Relaxed structures from a DFT study of an adlayer of Cp on Al-terminated γ-TiAl(110)

They can include metastable forms and reference structures, such as a clean host or a free molecule. Learned potentials proposed many of the starting structures, and made any amorphous part.

A slab (Al64C20H20Ti48), relaxed in rev-vdW-DF2 with the first 64 atoms held:
152
Lattice="13.8647 0 0 -4.3372 13.1689 0 0 0 27.5" pbc="T T F"
Al 5.795 0.823 6
Al 12.727 0.823 6
Al 3.519 2.469 6
Al 10.452 2.469 6
Al 1.244 4.115 6
Al 8.177 4.115 6
Al -1.031 5.761 6
Al 5.901 5.761 6
Al 3.626 7.407 6
Al 10.559 7.407 6
Al 1.351 9.054 6
Al 8.283 9.054 6
Al -0.924 10.7 6
Al 6.008 10.7 6
Al -3.2 12.346 6
Al 3.733 12.346 6
Ti 3.466 0 7.404
Ti 10.399 0 7.404
Ti 1.191 1.646 7.404
Ti 8.123 1.646 7.404
Ti -1.084 3.292 7.404
Ti 5.848 3.292 7.404
Ti 3.573 4.938 7.404
Ti 10.505 4.938 7.404
Ti 1.298 6.584 7.404
Ti 8.23 6.584 7.404
Ti -0.978 8.23 7.404
Ti 5.955 8.23 7.404
Ti -3.253 9.877 7.404
Ti 3.679 9.877 7.404
Ti 1.404 11.523 7.404
Ti 8.337 11.523 7.404
Al 5.795 0.823 8.808
Al 12.727 0.823 8.808
Al 3.519 2.469 8.808
Al 10.452 2.469 8.808
Al 1.244 4.115 8.808
Al 8.177 4.115 8.808
Al -1.031 5.761 8.808
Al 5.901 5.761 8.808
Al 3.626 7.407 8.808
Al 10.559 7.407 8.808
Al 1.351 9.054 8.808
Al 8.283 9.054 8.808
Al -0.924 10.7 8.808
Al 6.008 10.7 8.808
Al -3.2 12.346 8.808
Al 3.733 12.346 8.808
Ti 3.466 0 10.212
Ti 10.399 0 10.212
Ti 1.191 1.646 10.212
Ti 8.123 1.646 10.212
Ti -1.084 3.292 10.212
Ti 5.848 3.292 10.212
Ti 3.573 4.938 10.212
Ti 10.505 4.938 10.212
Ti 1.298 6.584 10.212
Ti 8.23 6.584 10.212
Ti -0.978 8.23 10.212
Ti 5.955 8.23 10.212
Ti -3.253 9.877 10.212
Ti 3.679 9.877 10.212
Ti 1.404 11.523 10.212
Ti 8.337 11.523 10.212
Al 5.804 0.815 11.628
Al 12.738 0.818 11.629
Al 3.529 2.462 11.624
Al 10.462 2.463 11.624
Al 1.234 4.122 11.624
Al 8.167 4.122 11.624
Al -1.042 5.768 11.629
Al 5.892 5.77 11.629
Al 3.637 7.402 11.629
Al 10.567 7.399 11.629
Al 1.36 9.047 11.624
Al 8.293 9.046 11.625
Al -0.934 10.708 11.624
Al 5.998 10.707 11.624
Al -3.208 12.354 11.629
Al 3.723 12.351 11.629
Ti 3.467 0.002 13.041
Ti 10.399 0.002 13.026
Ti 8.158 1.692 13.048
Ti -1.084 3.293 13.041
Ti 5.848 3.292 13.023
Ti 3.538 4.892 13.048
Ti 1.297 6.584 13.024
Ti 8.229 6.583 13.042
Ti -0.945 8.278 13.048
Ti -3.252 9.878 13.027
Ti 3.679 9.876 13.043
Ti 8.303 11.476 13.048
Ti 1.237 1.71 13.071
Ti 10.459 4.875 13.07
Ti 6 8.294 13.07
Ti 1.359 11.459 13.069
Al 5.816 0.809 14.318
Al 12.747 0.809 14.318
Al -1.051 5.777 14.319
Al 5.881 5.775 14.318
Al 3.646 7.394 14.318
Al 10.577 7.393 14.317
Al -3.219 12.36 14.318
Al 3.713 12.359 14.317
Al 3.548 2.446 14.523
Al 10.488 2.455 14.525
Al 1.211 4.134 14.524
Al 8.148 4.137 14.522
Al 1.38 9.033 14.522
Al 8.311 9.028 14.523
Al -0.949 10.731 14.525
Al 5.976 10.718 14.523
H 8.147 1.482 16.69
H 3.594 5.079 16.697
H -1.171 8.229 16.692
H 8.442 11.603 16.688
C 8.731 2.396 16.768
C 10.147 2.479 16.827
C 3.478 2.848 16.81
C 8.207 3.715 16.805
C 1.57 4.132 16.823
C 2.988 4.179 16.772
C 0.946 8.942 16.801
C -0.468 9.055 16.769
C 8.208 9.381 16.82
C -0.805 10.433 16.831
C 7.789 10.737 16.768
C 6.37 10.765 16.812
C 2.345 1.974 16.949
C 1.482 10.268 16.949
H 2.388 0.888 17.017
H 10.812 1.635 17.013
H 0.166 2.385 17.026
H 4.521 2.573 16.976
C 1.187 2.753 16.956
C 10.494 3.866 16.964
H 7.157 3.963 16.965
H 11.505 4.26 17.039
C 9.318 4.617 16.953
H 0.924 4.992 17.005
H 9.248 5.7 17.023
H 7.014 7.484 17.034
H 1.491 8.01 16.956
C 7.03 8.57 16.961
H 4.876 9.095 17.028
H 9.233 9.054 16.997
C 5.915 9.41 16.956
H 2.538 10.52 17.018
H -1.807 10.82 17.021
C 0.419 11.171 16.965
H 5.772 11.662 16.981
H 0.5 12.254 17.04

A slab (Al64C20H20Ti48), relaxed in rev-vdW-DF2 with the first 64 atoms held:
152
Lattice="13.8647 0 0 -4.3372 13.1689 0 0 0 27.5" pbc="T T F"
Al 5.795 0.823 6
Al 12.727 0.823 6
Al 3.519 2.469 6
Al 10.452 2.469 6
Al 1.244 4.115 6
Al 8.177 4.115 6
Al -1.031 5.761 6
Al 5.901 5.761 6
Al 3.626 7.407 6
Al 10.559 7.407 6
Al 1.351 9.054 6
Al 8.283 9.054 6
Al -0.924 10.7 6
Al 6.008 10.7 6
Al -3.2 12.346 6
Al 3.733 12.346 6
Ti 3.466 0 7.404
Ti 10.399 0 7.404
Ti 1.191 1.646 7.404
Ti 8.123 1.646 7.404
Ti -1.084 3.292 7.404
Ti 5.848 3.292 7.404
Ti 3.573 4.938 7.404
Ti 10.505 4.938 7.404
Ti 1.298 6.584 7.404
Ti 8.23 6.584 7.404
Ti -0.978 8.23 7.404
Ti 5.955 8.23 7.404
Ti -3.253 9.877 7.404
Ti 3.679 9.877 7.404
Ti 1.404 11.523 7.404
Ti 8.337 11.523 7.404
Al 5.795 0.823 8.808
Al 12.727 0.823 8.808
Al 3.519 2.469 8.808
Al 10.452 2.469 8.808
Al 1.244 4.115 8.808
Al 8.177 4.115 8.808
Al -1.031 5.761 8.808
Al 5.901 5.761 8.808
Al 3.626 7.407 8.808
Al 10.559 7.407 8.808
Al 1.351 9.054 8.808
Al 8.283 9.054 8.808
Al -0.924 10.7 8.808
Al 6.008 10.7 8.808
Al -3.2 12.346 8.808
Al 3.733 12.346 8.808
Ti 3.466 0 10.212
Ti 10.399 0 10.212
Ti 1.191 1.646 10.212
Ti 8.123 1.646 10.212
Ti -1.084 3.292 10.212
Ti 5.848 3.292 10.212
Ti 3.573 4.938 10.212
Ti 10.505 4.938 10.212
Ti 1.298 6.584 10.212
Ti 8.23 6.584 10.212
Ti -0.978 8.23 10.212
Ti 5.955 8.23 10.212
Ti -3.253 9.877 10.212
Ti 3.679 9.877 10.212
Ti 1.404 11.523 10.212
Ti 8.337 11.523 10.212
Al 5.803 0.815 11.629
Al 12.738 0.817 11.629
Al 3.529 2.461 11.624
Al 10.462 2.462 11.624
Al 1.235 4.122 11.624
Al 8.167 4.122 11.624
Al -1.042 5.767 11.629
Al 5.893 5.77 11.629
Al 3.637 7.402 11.629
Al 10.567 7.399 11.629
Al 1.361 9.047 11.624
Al 8.293 9.046 11.624
Al -0.934 10.706 11.624
Al 5.999 10.706 11.624
Al -3.209 12.354 11.628
Al 3.722 12.352 11.629
Ti 10.398 0 13.024
Ti 8.157 1.692 13.048
Ti -1.084 3.293 13.042
Ti 5.847 3.292 13.026
Ti 3.54 4.891 13.049
Ti 1.298 6.585 13.025
Ti 8.23 6.584 13.041
Ti -0.943 8.276 13.048
Ti -3.254 9.876 13.025
Ti 3.681 9.878 13.041
Ti 8.304 11.475 13.048
Ti -0.872 13.167 13.041
Ti 1.237 1.709 13.07
Ti 10.46 4.874 13.07
Ti 6.001 8.294 13.07
Ti 1.359 11.459 13.07
Al 5.815 0.81 14.318
Al 12.746 0.808 14.319
Al -1.051 5.774 14.318
Al 5.883 5.777 14.317
Al 3.645 7.392 14.319
Al 10.579 7.394 14.319
Al -3.219 12.361 14.317
Al 3.713 12.359 14.318
Al 3.545 2.44 14.524
Al 10.486 2.452 14.523
Al 1.215 4.135 14.522
Al 8.149 4.139 14.523
Al 1.386 9.037 14.523
Al 8.31 9.026 14.524
Al -0.952 10.722 14.523
Al 5.978 10.72 14.522
H 8.096 1.518 16.69
H 3.763 4.948 16.695
H -0.962 8.071 16.694
H 8.493 11.558 16.696
C 8.707 2.413 16.769
C 10.125 2.451 16.822
C 3.405 2.742 16.83
C 8.226 3.748 16.811
C 3.064 4.119 16.77
C 1.649 4.227 16.802
C -0.374 8.982 16.77
C 1.043 9.058 16.827
C 8.181 9.346 16.827
C -0.89 10.303 16.806
C 7.811 10.715 16.771
C 6.394 10.793 16.806
C 1.118 2.899 16.946
C 5.891 9.455 16.948
C 0.225 11.2 16.95
H 2.108 0.916 17.034
H 10.764 1.585 17.002
C 2.184 1.999 16.961
H 4.409 2.358 17.019
H 0.062 2.643 17.015
C 10.516 3.826 16.962
H 7.185 4.027 16.978
H 11.54 4.188 17.035
C 9.364 4.613 16.956
H 1.1 5.157 16.958
H 9.329 5.698 17.027
H 6.921 7.493 17.032
H 1.704 8.21 17.012
C 6.975 8.577 16.96
H 9.192 8.982 17.013
H 4.84 9.178 17.016
C 1.397 10.443 16.961
H -1.939 10.556 16.967
H 2.41 10.832 17.034
H 5.826 11.711 16.967
H 0.16 12.284 17.019

A slab (Al64C20H20Ti48), relaxed in rev-vdW-DF2 with the first 64 atoms held:
152
Lattice="13.8647 0 0 -4.3372 13.1689 0 0 0 27.5" pbc="T T F"
Al 5.795 0.823 6
Al 12.727 0.823 6
Al 3.519 2.469 6
Al 10.452 2.469 6
Al 1.244 4.115 6
Al 8.177 4.115 6
Al -1.031 5.761 6
Al 5.901 5.761 6
Al 3.626 7.407 6
Al 10.559 7.407 6
Al 1.351 9.054 6
Al 8.283 9.054 6
Al -0.924 10.7 6
Al 6.008 10.7 6
Al -3.2 12.346 6
Al 3.733 12.346 6
Ti 3.466 0 7.404
Ti 10.399 0 7.404
Ti 1.191 1.646 7.404
Ti 8.123 1.646 7.404
Ti -1.084 3.292 7.404
Ti 5.848 3.292 7.404
Ti 3.573 4.938 7.404
Ti 10.505 4.938 7.404
Ti 1.298 6.584 7.404
Ti 8.23 6.584 7.404
Ti -0.978 8.23 7.404
Ti 5.955 8.23 7.404
Ti -3.253 9.877 7.404
Ti 3.679 9.877 7.404
Ti 1.404 11.523 7.404
Ti 8.337 11.523 7.404
Al 5.795 0.823 8.808
Al 12.727 0.823 8.808
Al 3.519 2.469 8.808
Al 10.452 2.469 8.808
Al 1.244 4.115 8.808
Al 8.177 4.115 8.808
Al -1.031 5.761 8.808
Al 5.901 5.761 8.808
Al 3.626 7.407 8.808
Al 10.559 7.407 8.808
Al 1.351 9.054 8.808
Al 8.283 9.054 8.808
Al -0.924 10.7 8.808
Al 6.008 10.7 8.808
Al -3.2 12.346 8.808
Al 3.733 12.346 8.808
Ti 3.466 0 10.212
Ti 10.399 0 10.212
Ti 1.191 1.646 10.212
Ti 8.123 1.646 10.212
Ti -1.084 3.292 10.212
Ti 5.848 3.292 10.212
Ti 3.573 4.938 10.212
Ti 10.505 4.938 10.212
Ti 1.298 6.584 10.212
Ti 8.23 6.584 10.212
Ti -0.978 8.23 10.212
Ti 5.955 8.23 10.212
Ti -3.253 9.877 10.212
Ti 3.679 9.877 10.212
Ti 1.404 11.523 10.212
Ti 8.337 11.523 10.212
Al 5.806 0.816 11.629
Al 12.737 0.815 11.629
Al 3.528 2.462 11.622
Al 10.461 2.461 11.623
Al 1.232 4.122 11.622
Al 8.165 4.12 11.623
Al -1.043 5.771 11.63
Al 5.889 5.769 11.63
Al 3.636 7.399 11.632
Al 10.569 7.401 11.633
Al 1.363 9.045 11.624
Al 8.297 9.045 11.625
Al -0.931 10.707 11.622
Al 6.001 10.706 11.623
Al -3.21 12.353 11.628
Al 3.723 12.354 11.628
Ti 3.467 0.001 13.024
Ti 1.23 1.697 13.049
Ti 5.841 3.292 13.029
Ti 12.774 3.294 13.025
Ti 1.294 6.58 13.039
Ti 8.228 6.579 13.035
Ti -3.246 9.88 13.036
Ti 3.682 9.875 13.027
Ti 6.062 13.167 13.034
Ti 8.165 1.698 13.058
Ti 3.523 4.871 13.07
Ti 10.456 4.872 13.068
Ti -0.926 8.297 13.07
Ti 6.002 8.286 13.062
Ti 1.369 11.466 13.058
Ti 8.296 11.461 13.069
Al 5.815 0.809 14.319
Al 12.75 0.813 14.318
Al -1.054 5.78 14.312
Al 5.878 5.775 14.315
Al 3.649 7.392 14.317
Al 10.582 7.392 14.316
Al -3.217 12.362 14.316
Al 3.717 12.359 14.315
Al 3.555 2.451 14.521
Al 10.492 2.455 14.522
Al 1.21 4.133 14.52
Al 8.146 4.134 14.517
Al 1.387 9.027 14.522
Al 8.326 9.035 14.522
Al -0.946 10.726 14.516
Al 5.983 10.72 14.515
H 1.313 1.382 16.721
H 8.464 1.247 16.766
C 1.827 2.338 16.78
C 8.855 2.26 16.797
C 3.233 2.53 16.838
C 10.229 2.626 16.849
C 8.083 3.446 16.785
C 1.204 3.612 16.791
H 6.291 7.805 16.783
C 6.677 8.821 16.807
C 8.05 9.194 16.846
C 1.161 9.252 16.845
C 5.899 10.001 16.79
C 1.045 10.669 16.809
C -0.33 11 16.793
H 1.869 11.378 16.785
H 6.998 3.489 16.876
H 0.136 3.782 16.925
C 3.473 3.939 16.938
C 10.297 4.052 16.909
C 2.242 4.6 16.91
C 8.988 4.558 16.868
H 8.705 5.607 16.931
H -0.414 7.652 16.928
C -0.161 8.71 16.891
H -2.159 9.69 16.913
C -1.076 9.774 16.855
H 4.814 10.042 16.874
C 8.111 10.62 16.891
C 6.798 11.119 16.852
H 9.019 11.218 16.931
H -0.737 12.007 16.889
H 6.51 12.167 16.917
H 3.964 1.746 17.039
H 4.45 4.414 17.002
H 11.207 4.645 16.955
H 2.089 5.676 16.97
H 11.055 1.945 17.063
H 8.879 8.52 17.064
H 2.078 8.703 17.061

A slab (Al64C25H25Ti48), relaxed in rev-vdW-DF2 with the first 64 atoms held:
162
Lattice="13.8647 0 0 -4.3372 13.1689 0 0 0 27.5" pbc="T T F"
Al 5.795 0.823 6
Al 12.727 0.823 6
Al 3.519 2.469 6
Al 10.452 2.469 6
Al 1.244 4.115 6
Al 8.177 4.115 6
Al -1.031 5.761 6
Al 5.901 5.761 6
Al 3.626 7.407 6
Al 10.559 7.407 6
Al 1.351 9.054 6
Al 8.283 9.054 6
Al -0.924 10.7 6
Al 6.008 10.7 6
Al -3.2 12.346 6
Al 3.733 12.346 6
Ti 3.466 0 7.404
Ti 10.399 0 7.404
Ti 1.191 1.646 7.404
Ti 8.123 1.646 7.404
Ti -1.084 3.292 7.404
Ti 5.848 3.292 7.404
Ti 3.573 4.938 7.404
Ti 10.505 4.938 7.404
Ti 1.298 6.584 7.404
Ti 8.23 6.584 7.404
Ti -0.978 8.23 7.404
Ti 5.955 8.23 7.404
Ti -3.253 9.877 7.404
Ti 3.679 9.877 7.404
Ti 1.404 11.523 7.404
Ti 8.337 11.523 7.404
Al 5.795 0.823 8.808
Al 12.727 0.823 8.808
Al 3.519 2.469 8.808
Al 10.452 2.469 8.808
Al 1.244 4.115 8.808
Al 8.177 4.115 8.808
Al -1.031 5.761 8.808
Al 5.901 5.761 8.808
Al 3.626 7.407 8.808
Al 10.559 7.407 8.808
Al 1.351 9.054 8.808
Al 8.283 9.054 8.808
Al -0.924 10.7 8.808
Al 6.008 10.7 8.808
Al -3.2 12.346 8.808
Al 3.733 12.346 8.808
Ti 3.466 0 10.212
Ti 10.399 0 10.212
Ti 1.191 1.646 10.212
Ti 8.123 1.646 10.212
Ti -1.084 3.292 10.212
Ti 5.848 3.292 10.212
Ti 3.573 4.938 10.212
Ti 10.505 4.938 10.212
Ti 1.298 6.584 10.212
Ti 8.23 6.584 10.212
Ti -0.978 8.23 10.212
Ti 5.955 8.23 10.212
Ti -3.253 9.877 10.212
Ti 3.679 9.877 10.212
Ti 1.404 11.523 10.212
Ti 8.337 11.523 10.212
Al 5.801 0.813 11.642
Al 12.751 0.814 11.623
Al 3.539 2.461 11.633
Al 10.469 2.463 11.603
Al 1.248 4.106 11.617
Al 8.164 4.13 11.603
Al -1.032 5.742 11.591
Al 5.885 5.781 11.624
Al 3.621 7.415 11.635
Al 10.541 7.401 11.592
Al 8.273 9.054 11.617
Al 5.995 10.716 11.633
Al -3.192 12.343 11.634
Al 3.721 12.349 11.642
Al 1.343 9.059 11.652
Al -0.917 10.692 11.653
Ti 10.436 0.041 13.038
Ti 8.149 1.684 13.004
Ti -1.064 3.27 13.009
Ti 5.874 3.341 13.039
Ti 3.555 4.918 13.037
Ti 10.482 4.907 12.958
Ti 1.274 6.551 13.009
Ti 8.203 6.598 13.009
Ti -1.033 8.153 12.973
Ti 10.588 9.844 13.008
Ti 8.322 11.5 13.036
Ti 1.26 1.683 13.071
Ti 5.967 8.308 13.072
Ti 3.661 9.892 13.066
Ti -0.853 13.153 13.066
Ti 1.39 11.503 13.212
Al 12.762 0.819 14.336
Al -1.083 5.721 14.295
Al 5.886 5.793 14.337
Al 10.538 7.349 14.296
Al 3.607 7.409 14.336
Al -3.193 12.33 14.334
Al 5.883 0.975 14.438
Al 3.849 12.482 14.44
Al 3.544 2.491 14.482
Al 10.508 2.523 14.485
Al 1.201 4.106 14.521
Al 8.209 4.186 14.475
Al 1.326 8.985 14.492
Al 8.288 9.011 14.521
Al -0.983 10.654 14.5
Al 6.021 10.732 14.484
H 1.358 11.446 15.573
C 1.937 12.256 16.051
H 0.168 7.599 16.298
H -1.978 9.173 16.315
C 5.705 0.278 16.607
H 4.637 0.488 16.593
H 3.385 5.194 16.63
C 0.202 8.658 16.554
C -0.974 9.526 16.552
H 3.789 11.155 16.6
H 8.642 11.424 16.629
C 3.246 12.099 16.611
C 9.853 2.745 16.653
H 7.639 3.154 16.738
C 8.645 3.567 16.652
C 2.86 4.248 16.736
C 7.906 10.631 16.736
H 9.836 1.661 16.779
C 3.465 2.967 16.798
C 1.451 4.079 16.824
C 8.183 9.24 16.825
C 6.5 10.808 16.799
H 4.534 2.801 16.934
H 6.01 11.772 16.936
C 2.417 2.005 17.002
C 1.198 2.678 17.012
C 10.925 3.597 17.038
H 0.739 4.884 17.013
C 9.038 4.876 17.028
C 6.931 8.564 17.013
H 9.17 8.813 17.014
C 5.912 9.513 17.004
H 2.543 0.928 17.1
H 0.218 2.217 17.111
H 11.966 3.293 17.137
H 8.371 5.732 17.122
H 6.797 7.489 17.113
H 4.849 9.298 17.103
C 10.432 4.898 17.227
C 1.152 9.255 17.421
C -0.682 10.61 17.424
C 7.789 0.006 17.521
C 6.656 0.819 17.52
H 11.026 5.775 17.48
H 2.14 8.851 17.644
H -1.359 11.434 17.649
C 0.617 10.452 17.931
H 8.677 0.157 18.135
H 6.51 1.706 18.134
H 1.138 11.156 18.579

A slab (Al64C25H25Ti48), relaxed in rev-vdW-DF2 with the first 64 atoms held:
162
Lattice="13.8647 0 0 -4.3372 13.1689 0 0 0 27.5" pbc="T T F"
Al 5.795 0.823 6
Al 12.727 0.823 6
Al 3.519 2.469 6
Al 10.452 2.469 6
Al 1.244 4.115 6
Al 8.177 4.115 6
Al -1.031 5.761 6
Al 5.901 5.761 6
Al 3.626 7.407 6
Al 10.559 7.407 6
Al 1.351 9.054 6
Al 8.283 9.054 6
Al -0.924 10.7 6
Al 6.008 10.7 6
Al -3.2 12.346 6
Al 3.733 12.346 6
Ti 3.466 0 7.404
Ti 10.399 0 7.404
Ti 1.191 1.646 7.404
Ti 8.123 1.646 7.404
Ti -1.084 3.292 7.404
Ti 5.848 3.292 7.404
Ti 3.573 4.938 7.404
Ti 10.505 4.938 7.404
Ti 1.298 6.584 7.404
Ti 8.23 6.584 7.404
Ti -0.978 8.23 7.404
Ti 5.955 8.23 7.404
Ti -3.253 9.877 7.404
Ti 3.679 9.877 7.404
Ti 1.404 11.523 7.404
Ti 8.337 11.523 7.404
Al 5.795 0.823 8.808
Al 12.727 0.823 8.808
Al 3.519 2.469 8.808
Al 10.452 2.469 8.808
Al 1.244 4.115 8.808
Al 8.177 4.115 8.808
Al -1.031 5.761 8.808
Al 5.901 5.761 8.808
Al 3.626 7.407 8.808
Al 10.559 7.407 8.808
Al 1.351 9.054 8.808
Al 8.283 9.054 8.808
Al -0.924 10.7 8.808
Al 6.008 10.7 8.808
Al -3.2 12.346 8.808
Al 3.733 12.346 8.808
Ti 3.466 0 10.212
Ti 10.399 0 10.212
Ti 1.191 1.646 10.212
Ti 8.123 1.646 10.212
Ti -1.084 3.292 10.212
Ti 5.848 3.292 10.212
Ti 3.573 4.938 10.212
Ti 10.505 4.938 10.212
Ti 1.298 6.584 10.212
Ti 8.23 6.584 10.212
Ti -0.978 8.23 10.212
Ti 5.955 8.23 10.212
Ti -3.253 9.877 10.212
Ti 3.679 9.877 10.212
Ti 1.404 11.523 10.212
Ti 8.337 11.523 10.212
Al 5.804 0.817 11.632
Al 12.718 0.831 11.6
Al 3.528 2.465 11.623
Al 10.45 2.472 11.624
Al 1.239 4.122 11.628
Al 8.166 4.128 11.637
Al -1.036 5.766 11.637
Al 5.905 5.763 11.63
Al 3.629 7.407 11.633
Al 10.565 7.401 11.634
Al 1.364 9.043 11.632
Al 8.292 9.054 11.621
Al -0.923 10.697 11.616
Al 5.998 10.709 11.62
Al -3.195 12.342 11.595
Al 3.725 12.347 11.635
Ti 10.395 0.015 13.026
Ti 1.184 1.635 12.982
Ti 12.765 3.292 13.027
Ti 3.588 4.951 13.025
Ti 5.978 8.262 13.014
Ti -3.239 9.882 13.011
Ti 1.39 11.476 13.045
Ti 8.334 11.532 12.975
Ti -0.874 13.144 13.016
Ti 8.151 1.7 13.078
Ti 5.844 3.299 13.062
Ti 10.467 4.911 13.06
Ti 1.311 6.584 13.073
Ti 8.222 6.616 13.061
Ti -0.932 8.272 13.065
Ti 3.695 9.864 13.058
Al 5.796 0.801 14.33
Al 12.743 0.811 14.306
Al -1.042 5.76 14.338
Al 10.569 7.416 14.339
Al 3.73 12.341 14.343
Al -3.225 12.354 14.298
Al 3.504 2.402 14.451
Al 10.466 2.439 14.528
Al 1.203 4.061 14.492
Al 8.154 4.135 14.518
Al 5.867 5.74 14.457
Al 1.345 9.03 14.521
Al 8.329 9.123 14.529
Al -0.97 10.696 14.518
Al 6.02 10.72 14.484
Al 3.584 7.317 14.561
H 6.487 7.347 16.341
H 4.163 8.632 16.533
C 3.105 3.031 16.604
H 4.073 3.532 16.637
C 1.828 3.749 16.63
H 10.972 4.705 16.734
C 5.56 6.888 16.678
C 4.259 7.55 16.654
C 7.963 9.55 16.727
H 1.202 11.731 16.655
C 10.281 2.575 16.845
C 10.155 3.99 16.786
C 8.774 4.312 16.799
H 1.778 4.829 16.793
C 1.195 9.501 16.82
C 6.647 10.188 16.773
C -0.775 10.691 16.819
C 0.639 10.806 16.751
C 8.962 2.027 16.948
C 8.044 3.08 16.923
H 8.377 5.319 16.915
H 5.716 9.651 16.929
H 8.715 0.97 17.005
C 2.846 1.71 17.039
H 11.207 2.034 17.046
H 6.962 2.979 16.983
H 8.121 8.513 17.036
C 0.107 8.581 17.01
C -1.084 9.299 17.003
H 2.247 9.3 17.015
C 8.911 10.587 17.004
H -1.458 11.524 16.988
C 6.847 11.557 17.027
H 3.591 0.92 17.133
C 0.855 2.82 17.097
H 0.195 7.5 17.096
H -2.083 8.877 17.088
H 9.989 10.444 17.061
C 8.236 11.8 17.145
H 6.061 12.305 17.12
H -0.204 3.041 17.231
C 1.468 1.579 17.308
H 8.692 12.773 17.319
C 5.448 5.764 17.512
C 3.415 6.796 17.535
H 0.976 0.665 17.634
H 6.246 5.062 17.748
H 2.383 7.042 17.78
C 4.13 5.71 18.029
H 3.742 4.939 18.691

A slab (Al64C25H25Ti48), relaxed in rev-vdW-DF2 with the first 64 atoms held:
162
Lattice="13.8647 0 0 -4.3372 13.1689 0 0 0 27.5" pbc="T T F"
Al 5.795 0.823 6
Al 12.727 0.823 6
Al 3.519 2.469 6
Al 10.452 2.469 6
Al 1.244 4.115 6
Al 8.177 4.115 6
Al -1.031 5.761 6
Al 5.901 5.761 6
Al 3.626 7.407 6
Al 10.559 7.407 6
Al 1.351 9.054 6
Al 8.283 9.054 6
Al -0.924 10.7 6
Al 6.008 10.7 6
Al -3.2 12.346 6
Al 3.733 12.346 6
Ti 3.466 0 7.404
Ti 10.399 0 7.404
Ti 1.191 1.646 7.404
Ti 8.123 1.646 7.404
Ti -1.084 3.292 7.404
Ti 5.848 3.292 7.404
Ti 3.573 4.938 7.404
Ti 10.505 4.938 7.404
Ti 1.298 6.584 7.404
Ti 8.23 6.584 7.404
Ti -0.978 8.23 7.404
Ti 5.955 8.23 7.404
Ti -3.253 9.877 7.404
Ti 3.679 9.877 7.404
Ti 1.404 11.523 7.404
Ti 8.337 11.523 7.404
Al 5.795 0.823 8.808
Al 12.727 0.823 8.808
Al 3.519 2.469 8.808
Al 10.452 2.469 8.808
Al 1.244 4.115 8.808
Al 8.177 4.115 8.808
Al -1.031 5.761 8.808
Al 5.901 5.761 8.808
Al 3.626 7.407 8.808
Al 10.559 7.407 8.808
Al 1.351 9.054 8.808
Al 8.283 9.054 8.808
Al -0.924 10.7 8.808
Al 6.008 10.7 8.808
Al -3.2 12.346 8.808
Al 3.733 12.346 8.808
Ti 3.466 0 10.212
Ti 10.399 0 10.212
Ti 1.191 1.646 10.212
Ti 8.123 1.646 10.212
Ti -1.084 3.292 10.212
Ti 5.848 3.292 10.212
Ti 3.573 4.938 10.212
Ti 10.505 4.938 10.212
Ti 1.298 6.584 10.212
Ti 8.23 6.584 10.212
Ti -0.978 8.23 10.212
Ti 5.955 8.23 10.212
Ti -3.253 9.877 10.212
Ti 3.679 9.877 10.212
Ti 1.404 11.523 10.212
Ti 8.337 11.523 10.212
Al 5.803 0.806 11.623
Al 12.728 0.842 11.596
Al 3.522 2.45 11.617
Al 10.447 2.482 11.617
Al 1.23 4.111 11.619
Al 8.155 4.13 11.634
Al -1.049 5.764 11.623
Al 5.893 5.777 11.647
Al 3.645 7.401 11.649
Al 10.557 7.41 11.631
Al 1.37 9.035 11.632
Al 8.277 9.059 11.645
Al -0.912 10.696 11.615
Al 6.011 10.696 11.646
Al 3.734 12.345 11.631
Al -3.184 12.352 11.594
Ti 10.41 0.043 13.003
Ti 1.202 1.659 13.019
Ti 8.129 1.677 13.032
Ti 5.815 3.244 13.049
Ti 12.76 3.301 13.025
Ti 3.545 4.885 13.043
Ti 1.266 6.539 13.042
Ti -0.952 8.244 13.032
Ti -3.22 9.901 13.001
Ti 8.365 11.568 12.956
Ti -0.861 13.141 13.018
Ti 10.44 4.912 13.065
Ti 8.226 6.628 13.051
Ti 3.712 9.878 13.053
Ti 1.397 11.447 13.067
Ti 5.966 8.247 13.234
Al 5.809 0.787 14.328
Al 12.743 0.821 14.304
Al -1.07 5.763 14.33
Al 10.559 7.434 14.336
Al -3.209 12.358 14.3
Al 3.751 12.353 14.332
Al 5.832 5.637 14.415
Al 3.519 7.272 14.43
Al 3.485 2.371 14.491
Al 10.486 2.493 14.517
Al 1.184 4.062 14.528
Al 8.156 4.112 14.478
Al 1.35 9.023 14.477
Al 8.399 9.2 14.505
Al -0.916 10.733 14.52
Al 6.095 10.854 14.506
H 6.081 8.424 15.367
C 5.509 7.613 15.878
H 3.673 8.754 16.448
H 7.194 6.26 16.451
C 6.136 6.501 16.543
C 4.244 7.83 16.533
H 8.299 1.469 16.608
H 3.797 4.354 16.603
H -1.196 8.324 16.619
C 8.844 2.402 16.726
C 2.991 3.634 16.7
C 1.591 3.958 16.735
C -0.483 9.137 16.733
C 6.632 10.473 16.747
C 10.256 2.542 16.818
C 8.265 3.696 16.802
C 0.927 8.999 16.808
C 7.839 9.64 16.755
C -0.798 10.521 16.816
C 3.124 2.242 16.89
H 7.201 3.882 16.947
H 1.216 4.964 16.938
H 4.066 1.713 17.038
H 10.954 1.724 16.999
C 0.893 2.735 17.043
C 10.538 3.935 17.031
C 9.335 4.631 17.029
H 1.443 8.05 16.954
H 7.824 8.571 16.974
H 5.635 10.081 16.96
C 1.476 10.311 17.026
H -1.794 10.925 16.998
C 0.433 11.231 17.024
C 1.816 1.701 17.112
H 11.53 4.369 17.14
H 9.229 5.708 17.146
C 8.921 10.499 17.074
H 2.531 10.552 17.14
C 7.045 11.791 17.063
H 0.529 12.31 17.128
H 6.376 12.647 17.146
H -0.186 2.642 17.156
H 9.958 10.178 17.166
C 8.441 11.812 17.226
H 1.596 0.648 17.283
H 9.043 12.693 17.448
C 5.258 6.055 17.563
C 4.112 6.855 17.555
H 5.453 5.23 18.248
H 3.262 6.754 18.228
